Relaxed surfaces of Hg3STe2 (P-4m2)

Miller indices refer to the conventional cell with roughly a = 4.5 Å, c = 18.9 Å. A slab's termination, or an adsorbate's site, needn't be the most stable one. Unless it was free, the lattice is the bulk crystal's, which may come from another functional.

A (116) slab (30 Hg, 10 S and 20 Te atoms), relaxed in r2SCAN+rVV10 with the first 12 atoms held:
60
Lattice="6.3636 0 0 0 26.6772 0 0 0 23.8958" pbc="T T F"
Hg 0 21.651 11.575
S 4.773 19.599 11.749
Te 4.773 23.961 11.664
Hg 0 26.271 11.753
Te 4.773 1.913 11.851
Hg 0 4.231 11.948
Hg 0 17.569 11.948
Te 4.773 6.548 12.045
Hg 0 8.867 12.143
S 4.773 15.54 12.146
Te 4.773 11.178 12.232
Hg 0 13.487 12.321
Te 4.59 1.938 6.958
Te 4.67 6.57 7.141
Te 4.667 11.152 7.274
Te 4.692 15.749 7.424
S 4.632 23.971 7.368
S 4.926 19.839 7.667
Hg 5.635 26.206 7.774
Hg 5.922 4.196 7.872
Hg 5.978 8.835 8.068
Hg 5.978 13.412 8.184
Hg 5.962 22.095 8.173
Hg 6.22 17.815 8.424
Hg 3.271 1.936 9.433
Hg 3.008 23.937 9.403
Te 1.558 26.317 9.405
Hg 3.243 19.649 9.462
Hg 3.305 6.58 9.577
S 1.652 21.765 9.566
Te 1.653 4.251 9.666
Hg 3.385 11.198 9.752
Te 1.685 8.885 9.88
Hg 3.489 15.609 9.924
Te 1.658 13.442 10.03
S 1.748 17.682 10.004
S 1.748 17.456 13.892
Te 1.658 21.697 13.866
Hg 3.489 19.529 13.972
Te 1.685 26.253 14.016
Hg 3.385 23.94 14.144
Te 1.653 4.21 14.23
Hg 3.305 1.881 14.318
S 1.652 13.374 14.33
Hg 3.243 15.49 14.433
Hg 3.271 6.526 14.463
Te 1.558 8.822 14.491
Hg 3.008 11.202 14.493
Hg 6.22 17.324 15.472
Hg 5.962 13.044 15.723
Hg 5.978 21.726 15.712
Hg 5.978 26.303 15.828
Hg 5.922 4.265 16.024
Hg 5.635 8.933 16.122
S 4.926 15.299 16.229
S 4.632 11.167 16.528
Te 4.692 19.39 16.471
Te 4.667 23.987 16.621
Te 4.67 1.892 16.755
Te 4.59 6.524 16.938

A (110) slab (24 Hg, 8 S and 16 Te atoms), relaxed in r2SCAN+rVV10 with the first 18 atoms held:
48
Lattice="6.3636 0 0 0 18.6337 0 0 0 26.9872" pbc="T T F"
S 1.591 1.275 11.903
Te 4.773 4.261 11.903
Te 1.591 7.629 11.903
Te 4.773 11.005 11.903
Te 1.591 14.373 11.903
S 4.773 17.358 11.903
Hg 3.182 0 13.494
Hg 0 2.584 13.494
Hg 3.182 5.938 13.494
Hg 0 9.317 13.494
Hg 3.182 12.695 13.494
Hg 0 16.049 13.494
S 4.773 1.275 15.084
Te 1.591 4.261 15.084
Te 4.773 7.629 15.084
Te 1.591 11.005 15.084
Te 4.773 14.373 15.084
S 1.591 17.358 15.084
Hg 0 9.317 8.419
Hg 6.182 2.768 8.515
Te 1.755 4.525 8.505
Te 4.609 14.108 8.505
Hg 0.182 15.866 8.515
Te 4.529 7.431 8.55
Te 1.834 11.203 8.55
S 4.55 1.117 8.853
S 1.813 17.516 8.853
Hg 0 0 10.347
Hg 3.012 2.717 10.302
Hg 6.331 5.986 10.259
Hg 3.182 9.317 10.268
Hg 0.033 12.647 10.259
Hg 3.351 15.917 10.302
Hg 3.429 2.873 16.619
Hg 2.935 15.761 16.619
Hg 0 0 16.735
Hg 0.053 5.991 16.73
Hg 3.182 9.317 16.731
Hg 6.311 12.642 16.73
S 1.488 1.584 18.105
S 4.876 17.05 18.105
Hg 3.182 0 18.266
Te 1.395 7.853 18.448
Te 4.969 10.781 18.448
Te 5.1 4.102 18.499
Te 1.264 14.531 18.499
Hg 3.239 5.972 18.599
Hg 3.125 12.661 18.599

A (001) slab (12 Hg, 4 S and 8 Te atoms), relaxed in r2SCAN+rVV10:
24
Lattice="6.3636 0 0 0 6.3636 0 0 0 32.8937" pbc="T T F"
Hg 0 0 8.192
S 1.642 1.642 8.306
S 4.721 4.721 8.306
Hg 3.182 0 9.711
Hg 0 3.182 9.711
Te 4.672 1.692 11.412
Te 1.692 4.672 11.412
Hg 0 0 12.783
Hg 3.182 3.182 13.379
Te 1.488 1.488 14.758
Te 4.876 4.876 14.758
Hg 3.182 0 16.447
Hg 0 3.182 16.447
Te 4.67 1.694 18.136
Te 1.694 4.67 18.136
Hg 0 0 19.514
Hg 3.182 3.182 20.111
Te 1.49 1.49 21.482
Te 4.874 4.874 21.482
Hg 3.182 0 23.183
Hg 0 3.182 23.183
S 4.824 1.539 24.588
S 1.539 4.824 24.588
Hg 3.182 3.182 24.702

A (100) slab (18 Hg, 6 S and 12 Te atoms), relaxed in r2SCAN+rVV10 with the first 12 atoms held:
36
Lattice="4.4997 0 0 0 18.6337 0 0 0 25.5094" pbc="T T F"
Hg 2.25 2.584 11.63
Te 0 4.261 11.63
Hg 2.25 9.317 11.63
Te 0 11.005 11.63
Hg 2.25 16.049 11.63
S 0 17.358 11.63
Hg 0 0 13.88
S 2.25 1.275 13.88
Hg 0 5.938 13.88
Te 2.25 7.629 13.88
Hg 0 12.695 13.88
Te 2.25 14.373 13.88
Te 0 11.074 6.845
Te 0 4.278 6.888
S 0 17.439 7.037
Hg 2.25 16.374 7.578
Hg 2.25 9.709 7.705
Hg 2.25 3.013 7.856
Hg 0 5.81 9.219
Hg 0 12.537 9.218
Hg 0 18.47 9.32
Te 2.25 7.55 9.412
Te 2.25 14.279 9.399
S 2.25 1.163 9.531
S 0 17.126 15.957
Hg 2.25 2.619 16.091
Te 0 10.966 16.117
Te 0 4.316 16.16
Hg 2.25 9.204 16.251
Hg 2.25 15.797 16.321
Hg 0 0.339 17.682
Hg 0 6.476 17.877
Hg 0 13.101 17.864
S 2.25 1.291 18.277
Te 2.25 7.839 18.699
Te 2.25 14.473 18.748

A (001) slab (12 Hg, 4 S and 8 Te atoms), relaxed in r2SCAN+rVV10:
24
Lattice="6.3636 0 0 0 6.3636 0 0 0 32.8937" pbc="T T F"
Hg 3.182 0 8.647
Te 5.045 1.864 8.802
Te 1.318 4.5 8.802
Hg 0 0 10.543
Hg 3.182 3.182 10.543
Te 1.793 1.388 12.252
Te 4.57 4.975 12.252
Hg 0 3.182 13.155
Hg 3.182 0 14.575
S 4.861 1.679 15.136
S 1.502 4.684 15.136
Hg 0 0 16.447
Hg 3.182 3.182 16.447
S 1.679 1.502 17.758
S 4.684 4.861 17.758
Hg 0 3.182 18.318
Hg 3.182 0 19.739
Te 4.975 1.793 20.642
Te 1.388 4.57 20.642
Hg 0 0 22.35
Hg 3.182 3.182 22.35
Te 1.864 1.318 24.092
Te 4.5 5.045 24.092
Hg 0 3.182 24.246

A (001) slab (24 Hg, 8 S and 16 Te atoms), relaxed in r2SCAN+rVV10:
48
Lattice="6.3636 0 0 0 6.3636 0 0 0 51.5273" pbc="T T F"
Hg 3.182 0 8.611
Te 5.042 1.86 8.761
Te 1.322 4.504 8.761
Hg 0 0 10.503
Hg 3.182 3.182 10.503
Te 1.68 1.502 12.204
Te 4.684 4.862 12.204
Hg 0 3.182 13.612
Hg 3.182 0 14.114
S 4.818 1.636 15.169
S 1.545 4.727 15.169
Hg 0 0 16.443
Hg 3.182 3.182 16.443
S 1.606 1.576 17.723
S 4.758 4.787 17.723
Hg 0 3.182 18.971
Hg 3.182 0 19.088
Te 4.793 1.611 20.707
Te 1.571 4.752 20.707
Hg 0 0 22.384
Hg 3.182 3.182 22.384
Te 1.608 1.574 24.076
Te 4.755 4.79 24.076
Hg 0 3.182 25.716
Hg 3.182 0 25.812
Te 4.79 1.608 27.451
Te 1.574 4.755 27.451
Hg 0 0 29.143
Hg 3.182 3.182 29.143
Te 1.611 1.571 30.82
Te 4.752 4.793 30.82
Hg 0 3.182 32.44
Hg 3.182 0 32.557
S 4.787 1.606 33.804
S 1.576 4.758 33.804
Hg 0 0 35.084
Hg 3.182 3.182 35.084
S 1.636 1.545 36.358
S 4.727 4.818 36.358
Hg 0 3.182 37.413
Hg 3.182 0 37.915
Te 4.862 1.68 39.324
Te 1.502 4.684 39.324
Hg 0 0 41.025
Hg 3.182 3.182 41.025
Te 1.86 1.322 42.766
Te 4.504 5.042 42.766
Hg 0 3.182 42.917

A (201) slab (30 Hg, 10 S and 20 Te atoms), relaxed in r2SCAN+rVV10 with the first 23 atoms held:
60
Lattice="4.4997 0 0 0 37.538 0 0 0 25.2272" pbc="T T F"
Te 2.25 25.534 10.588
Hg 2.25 8.441 10.79
Te 0 10.116 10.993
Hg 0 30.564 11.195
Te 2.25 32.229 11.396
Hg 2.25 15.125 11.597
S 0 16.424 11.754
Hg 0 36.459 11.907
S 2.25 0.187 12.06
Hg 2.25 20.256 12.217
Te 0 21.921 12.418
Hg 0 4.817 12.619
Te 2.25 6.495 12.822
Hg 2.25 26.94 13.024
Te 0 28.615 13.226
Hg 0 11.525 13.429
Te 2.25 13.19 13.63
Hg 2.25 33.624 13.831
S 0 34.923 13.988
Hg 0 17.421 14.141
S 2.25 18.687 14.294
Hg 2.25 1.217 14.451
Te 0 2.882 14.652
S 0 17.365 7.201
Hg 2.25 16.371 7.463
S 2.25 1.079 7.66
Te 0 22.622 7.72
Hg 0 0.132 7.97
Te 2.25 7.392 8.13
Hg 2.25 21.257 8.49
Te 0 29.417 8.591
Hg 0 5.951 8.72
Te 2.25 13.896 8.916
Hg 2.25 27.939 9.224
S 0 35.53 9.434
Hg 0 12.415 9.547
Hg 0 17.922 9.725
Hg 2.25 34.405 9.801
S 2.25 19.19 9.904
Te 0 3.558 10.123
Hg 2.25 1.89 10.164
Hg 0 23.817 10.272
Hg 0 23.243 14.971
Te 2.25 24.989 15.049
Hg 2.25 7.835 15.394
Te 0 9.544 15.433
Hg 0 30.262 15.666
Te 2.25 31.907 16.012
Hg 0 36.479 15.982
Hg 2.25 20.368 16.126
Hg 2.25 14.787 16.23
S 0 15.977 16.167
Hg 0 4.838 16.612
S 2.25 37.371 16.596
Hg 2.25 27.086 16.873
Te 0 21.535 17.187
Hg 0 11.619 17.309
Te 2.25 6.074 17.582
Te 0 28.349 17.797
Te 2.25 12.821 18.283

A (201) slab (30 Hg, 10 S and 20 Te atoms), relaxed in r2SCAN+rVV10 with the first 23 atoms held:
60
Lattice="4.4997 0 0 0 37.538 0 0 0 25.2272" pbc="T T F"
Hg 2.25 15.664 10.576
S 0 16.963 10.733
Hg 0 36.999 10.885
S 2.25 0.727 11.038
Hg 2.25 20.795 11.195
Te 0 22.46 11.396
Hg 0 5.356 11.597
Te 2.25 7.035 11.8
Hg 2.25 27.479 12.002
Te 0 29.155 12.205
Hg 0 12.064 12.407
Te 2.25 13.73 12.608
Hg 2.25 34.163 12.809
S 0 35.463 12.966
Hg 0 17.96 13.119
S 2.25 19.226 13.272
Hg 2.25 1.757 13.429
Te 0 3.421 13.63
Hg 0 23.856 13.831
Te 2.25 25.534 14.034
Hg 2.25 8.441 14.236
Te 0 10.116 14.438
Hg 0 30.564 14.641
Te 2.25 7.996 7.03
Te 0 30.098 7.434
Hg 0 6.615 7.644
Te 2.25 14.562 7.949
Hg 2.25 28.686 8.04
S 0 36.195 8.461
Hg 0 13.107 8.575
S 2.25 19.995 8.767
Hg 2.25 35.105 8.815
Te 0 4.12 8.901
Hg 0 18.945 9.196
Te 2.25 26.238 9.365
Hg 2.25 2.751 9.692
Hg 2.25 8.973 9.735
Te 0 10.681 9.933
Hg 0 24.703 9.917
Hg 0 31.062 10.118
Te 2.25 32.764 10.343
Te 2.25 32.241 14.848
S 0 16.26 15.011
Hg 2.25 14.946 15.196
S 2.25 0.108 15.342
Hg 0 36.394 15.409
Hg 2.25 20.663 15.523
Hg 2.25 27.57 15.911
Te 0 22.213 16.03
Hg 0 5.079 16.138
Te 2.25 6.691 16.401
Hg 0 12.055 16.414
Hg 0 18.061 16.864
Te 0 28.83 16.874
Hg 2.25 34.099 16.947
Hg 2.25 1.918 17.131
Te 2.25 13.292 17.431
S 2.25 18.895 17.477
S 0 35.047 17.553
Te 0 3.047 18.154

A (313) slab (48 Hg, 16 S and 32 Te atoms), relaxed in r2SCAN+rVV10 with the first 36 atoms held:
96
Lattice="14.2294 0 0 1.4229 19.1164 0 0 0 25.1877" pbc="T T F"
Te 12.095 15.757 10.571
S 6.403 2.355 10.721
Te 2.134 8.866 10.69
Hg 9.961 17.551 10.89
Hg 14.229 10.67 11.006
Hg 4.269 3.79 11.123
Te 4.98 12.474 11.323
S 14.941 18.985 11.291
Te 9.249 5.583 11.442
Hg 2.846 14.281 11.639
Hg 11.384 1.271 11.7
Hg 7.115 7.377 11.761
Te 7.826 16.075 11.958
S 2.134 2.673 12.108
Te 12.095 9.184 12.077
Hg 5.692 17.868 12.277
Hg 9.961 10.988 12.393
Hg 14.229 4.108 12.51
S 9.249 0.187 12.678
Te 14.941 12.792 12.71
Te 4.98 5.901 12.829
Hg 12.806 14.599 13.026
Hg 7.115 1.589 13.087
Hg 2.846 7.695 13.148
Te 3.557 16.393 13.345
S 12.095 2.991 13.495
Te 7.826 9.502 13.464
Hg 1.423 18.186 13.664
Hg 5.692 11.306 13.78
Hg 9.961 4.426 13.897
S 4.98 0.504 14.065
Te 10.672 13.11 14.097
Te 0.711 6.219 14.216
Hg 8.538 14.917 14.413
Hg 2.846 1.907 14.474
Hg 12.806 8.013 14.535
Te 3.127 11.092 6.747
Te 8.346 5.453 7.29
S 13.393 18.247 7.274
Te 6.152 14.642 7.485
S 0.549 1.801 7.848
Te 10.22 7.471 7.758
Hg 11.153 18.267 7.896
Hg 1.724 13.06 8.003
Hg 12.484 1.765 8.419
Hg 5.855 6.232 8.395
Te 13.525 11.553 8.421
Te 3.604 4.706 8.496
S 8.908 17.705 8.451
Hg 5.239 16.765 8.71
Hg 8.743 9.469 8.911
Hg 4.039 10.932 9.231
Te 2.275 15.489 9.169
S 10.276 1.743 9.44
Hg 14.372 17.254 9.359
Hg 6.11 0.296 9.47
Hg 8.529 3.645 9.523
Te 6.119 8.749 9.504
Hg 11.731 13.24 9.486
Hg 1.646 6.351 9.62
Te 13.468 5.001 9.904
Te 9.166 12.049 9.906
Hg 7.056 14.096 9.985
S 5.038 18.812 9.985
Hg 1.202 1.516 10.115
Hg 11.561 6.921 10.431
Te 13.299 16.87 14.673
S 7.577 3.527 14.796
Te 3.323 10.027 14.793
Hg 10.622 18.163 14.876
S 0.476 0.946 15.322
Hg 15.103 11.789 15.296
Hg 5.204 4.952 15.45
Te 6.144 13.614 15.37
Te 10.45 6.727 15.588
Hg 12.296 1.956 15.836
Hg 3.791 15.334 15.944
Hg 6.802 18.049 15.951
Hg 8.907 2.14 16.122
Hg 8.109 8.504 16.095
Hg 11.185 11.318 16.151
Hg 1.263 4.441 16.284
Hg 14.576 15.26 16.303
Hg 4.641 8.436 16.404
S 3.498 3.373 16.453
Te 13.509 9.933 16.57
Te 9.135 16.696 16.569
Hg 3.202 18.778 16.811
S 10.497 0.707 17.014
Hg 12.052 5.202 16.981
Hg 7.59 12.11 16.97
Te 2.062 13.554 17.32
Te 6.334 6.727 17.454
S 13.578 3.583 17.694
Te 4.936 17.175 17.912
Te 9.257 10.386 18.021
